Relaxed surfaces of ZnS (P63mc)

Miller indices refer to the conventional cell with roughly a = 3.8 Å, c = 31.2 Å. A slab's termination, or an adsorbate's site, needn't be the most stable one. Unless it was free, the lattice is the bulk crystal's, which may come from another functional.

A (11-20) slab (50 S and 50 Zn atoms), relaxed in r2SCAN:
100
Lattice="6.5994 0 0 0 31.1328 0 0 0 21.5604" pbc="T T F"
S 6.491 2.318 6.845
S 0.061 8.589 6.846
S 0.108 17.884 6.845
S 6.538 24.155 6.846
S 2.23 5.415 6.878
S 4.468 11.672 6.855
S 2.285 14.783 6.851
S 4.369 20.981 6.878
S 2.132 27.239 6.855
S 4.314 30.35 6.851
Zn 6.282 0.149 7.4
Zn 1.832 3.274 7.417
Zn 0.283 6.425 7.377
Zn 4.685 9.505 7.406
Zn 2.502 12.616 7.4
Zn 0.317 15.716 7.4
Zn 4.768 18.84 7.417
Zn 6.317 21.991 7.377
Zn 1.915 25.072 7.406
Zn 4.097 28.182 7.4
Zn 5.503 3.058 8.803
Zn 3.271 6.137 8.806
Zn 1.085 9.284 8.806
Zn 5.489 12.392 8.805
Zn 3.3 15.513 8.801
Zn 1.097 18.624 8.803
Zn 3.329 21.703 8.806
Zn 5.515 24.85 8.806
Zn 1.11 27.959 8.805
Zn 3.3 31.08 8.801
S 3.286 2.284 8.879
S 5.487 5.401 8.872
S 3.283 8.489 8.88
S 1.097 11.622 8.886
S 5.504 14.732 8.884
S 3.313 17.85 8.879
S 1.112 20.968 8.872
S 3.316 24.055 8.88
S 5.503 27.189 8.886
S 1.095 30.298 8.884
S 6.559 2.289 10.78
Zn 2.177 3.056 10.78
S 2.199 5.404 10.78
Zn 6.586 6.184 10.78
S 0.011 8.527 10.78
Zn 4.39 9.282 10.78
S 4.421 11.63 10.78
Zn 2.211 12.41 10.78
S 2.237 14.754 10.78
Zn 0.021 15.512 10.78
S 0.041 17.856 10.78
Zn 4.422 18.622 10.78
S 4.401 20.971 10.78
Zn 0.013 21.75 10.78
S 6.588 24.093 10.78
Zn 2.21 24.849 10.78
S 2.178 27.197 10.78
Zn 4.389 27.976 10.78
S 4.362 30.32 10.78
Zn 6.579 31.079 10.78
S 3.286 2.284 12.681
S 5.487 5.401 12.689
S 3.283 8.489 12.68
S 1.097 11.622 12.675
S 5.504 14.732 12.676
S 3.313 17.85 12.681
S 1.112 20.968 12.689
S 3.316 24.055 12.68
S 5.503 27.189 12.675
S 1.095 30.298 12.676
Zn 5.503 3.058 12.757
Zn 3.271 6.137 12.754
Zn 1.085 9.284 12.754
Zn 5.489 12.392 12.755
Zn 3.3 15.513 12.759
Zn 1.097 18.624 12.757
Zn 3.329 21.703 12.754
Zn 5.515 24.85 12.754
Zn 1.11 27.959 12.755
Zn 3.3 31.08 12.759
Zn 1.832 3.274 14.143
Zn 4.768 18.84 14.143
Zn 6.282 0.149 14.16
Zn 0.283 6.425 14.183
Zn 4.685 9.505 14.154
Zn 2.502 12.616 14.161
Zn 0.317 15.716 14.16
Zn 6.317 21.991 14.183
Zn 1.915 25.072 14.154
Zn 4.097 28.182 14.161
S 6.491 2.318 14.716
S 2.23 5.415 14.683
S 0.061 8.589 14.715
S 4.468 11.672 14.705
S 2.285 14.783 14.71
S 0.108 17.884 14.716
S 4.369 20.981 14.683
S 6.538 24.155 14.715
S 2.132 27.239 14.705
S 4.314 30.35 14.71

A (11-20) slab with CO added as an adsorbate (1 C, 1 O, 50 S and 50 Zn atoms), relaxed in r2SCAN with the first 60 atoms held:
102
Lattice="6.5994 0 0 0 31.1328 0 0 0 21.5604" pbc="T T F"
S 6.491 2.318 5.595
S 2.23 5.415 5.628
S 0.061 8.589 5.596
S 4.468 11.672 5.605
S 2.285 14.783 5.601
S 0.108 17.884 5.595
S 4.369 20.981 5.628
S 6.538 24.155 5.596
S 2.132 27.239 5.605
S 4.314 30.35 5.601
Zn 0.283 6.425 6.127
Zn 2.502 12.616 6.15
Zn 6.317 21.991 6.127
Zn 4.097 28.182 6.15
Zn 6.282 0.149 6.15
Zn 1.832 3.274 6.167
Zn 4.685 9.505 6.156
Zn 0.317 15.716 6.15
Zn 4.768 18.84 6.167
Zn 1.915 25.072 6.156
S 3.286 2.284 7.629
Zn 5.503 3.058 7.553
S 5.487 5.401 7.622
Zn 3.271 6.137 7.556
S 3.283 8.489 7.63
Zn 1.085 9.284 7.556
S 1.097 11.622 7.636
Zn 5.489 12.392 7.555
S 5.504 14.732 7.634
Zn 3.3 15.513 7.551
S 3.313 17.85 7.629
Zn 1.097 18.624 7.553
S 1.112 20.968 7.622
Zn 3.329 21.703 7.556
S 3.316 24.055 7.63
Zn 5.515 24.85 7.556
S 5.503 27.189 7.636
Zn 1.11 27.959 7.555
S 1.095 30.298 7.634
Zn 3.3 31.08 7.551
S 6.559 2.289 9.53
Zn 2.177 3.056 9.53
S 2.199 5.404 9.53
Zn 6.586 6.184 9.53
S 0.011 8.527 9.53
Zn 4.39 9.282 9.53
S 4.421 11.63 9.53
Zn 2.211 12.41 9.53
S 2.237 14.754 9.53
Zn 0.021 15.512 9.53
S 0.041 17.856 9.53
Zn 4.422 18.622 9.53
S 4.401 20.971 9.53
Zn 0.013 21.75 9.53
S 6.588 24.093 9.53
Zn 2.21 24.849 9.53
S 2.178 27.197 9.53
Zn 4.389 27.976 9.53
S 4.362 30.32 9.53
Zn 6.579 31.079 9.53
S 3.281 2.285 11.438
S 5.488 5.388 11.437
S 3.285 8.487 11.429
S 1.098 11.62 11.425
S 5.506 14.73 11.427
S 3.316 17.851 11.435
S 1.115 20.969 11.439
S 3.313 24.061 11.434
S 5.5 27.191 11.429
S 1.093 30.308 11.416
Zn 5.505 3.029 11.515
Zn 3.277 6.132 11.504
Zn 1.086 9.28 11.504
Zn 5.49 12.389 11.505
Zn 3.302 15.512 11.51
Zn 1.098 18.623 11.508
Zn 3.33 21.707 11.505
Zn 5.514 24.855 11.501
Zn 1.107 27.981 11.488
Zn 3.309 31.081 11.503
Zn 1.822 3.276 12.899
Zn 0.279 6.422 12.928
Zn 4.686 9.504 12.904
Zn 2.505 12.613 12.911
Zn 0.321 15.713 12.913
Zn 4.773 18.839 12.894
Zn 6.319 21.993 12.933
Zn 1.905 25.079 12.902
Zn 4.087 28.19 12.907
Zn 6.432 0.043 13.142
S 2.23 5.418 13.434
S 4.371 20.982 13.434
S 6.491 2.306 13.471
S 0.062 8.587 13.465
S 4.471 11.672 13.458
S 2.289 14.782 13.462
S 0.114 17.883 13.469
S 6.533 24.159 13.467
S 2.117 27.251 13.453
S 4.314 30.352 13.457
C 0.854 30.444 14.937
O 1.218 30.187 15.967
